Relaxed crystal structures

CrO(OH) (Pca21), relaxed in r2SCAN+rVV10:
{"group": "Pca2_1", "cell": {"a": 5.667, "b": 4.33, "c": 5.051}, "sites": [["Cr", "4a", 0.8813, 0.7338, 0.25], ["O", "4a", 0.1404, 0.9891, 0.4267], ["O", "4a", 0.3653, 0.5065, 0.575], ["H", "4a", 0.2342, 0.8009, 0.49]]}

CrO(OH) (P213), relaxed in r2SCAN+rVV10:
{"group": "P2_13", "cell": {"a": 4.91}, "sites": [["Cr", "4a", 0.9947, 0.9947, 0.9947], ["O", "4a", 0.3578, 0.3578, 0.3578], ["O", "4a", 0.6422, 0.6422, 0.6422], ["H", "4a", 0.5167, 0.5167, 0.5167]]}

CrO(OH) (P213), relaxed in PBE+U:
{"group": "P2_13", "cell": {"a": 4.981}, "sites": [["Cr", "4a", 0.995, 0.995, 0.995], ["O", "4a", 0.3591, 0.3591, 0.3591], ["O", "4a", 0.6412, 0.6412, 0.6412], ["H", "4a", 0.5157, 0.5157, 0.5157]]}

CrO(OH) (R3m), relaxed in PBE+U:
{"group": "R3m", "cell": {"a": 3.043, "c": 13.506}, "sites": [["Cr", "3a", 0, 0, 0], ["O", "3a", 0, 0, 0.4036], ["O", "3a", 0, 0, 0.59], ["H", "3a", 0, 0, 0.512]]}

CrO(OH) (Cmc21), relaxed in r2SCAN+rVV10:
{"group": "Cmc2_1", "cell": {"a": 2.987, "b": 11.903, "c": 3.916}, "sites": [["Cr", "4a", 0, 0.6809, 0.25], ["O", "4a", 0, 0.2931, 0.2484], ["O", "4a", 0, 0.0723, 0.2448], ["H", "4a", 0, 0.0179, 0.4399]]}

CrO(OH) (P41), relaxed in r2SCAN+rVV10:
{"group": "P4_1", "cell": {"a": 3.924, "c": 8.883}, "sites": [["Cr", "4a", 0.2361, 0.2587, 0], ["O", "4a", 0.2422, 0.2992, 0.2352], ["O", "4a", 0.2482, 0.2555, 0.7848], ["H", "4a", 0.2369, 0.5446, 0.2567]]}

CrO(OH) (Pa-3), relaxed in r2SCAN+rVV10:
{"group": "Pa-3", "cell": {"a": 4.901}, "sites": [["Cr", "4a", 0, 0, 0], ["O", "8c", 0.36, 0.36, 0.36], ["H", "4b", 0.5, 0.5, 0.5]]}
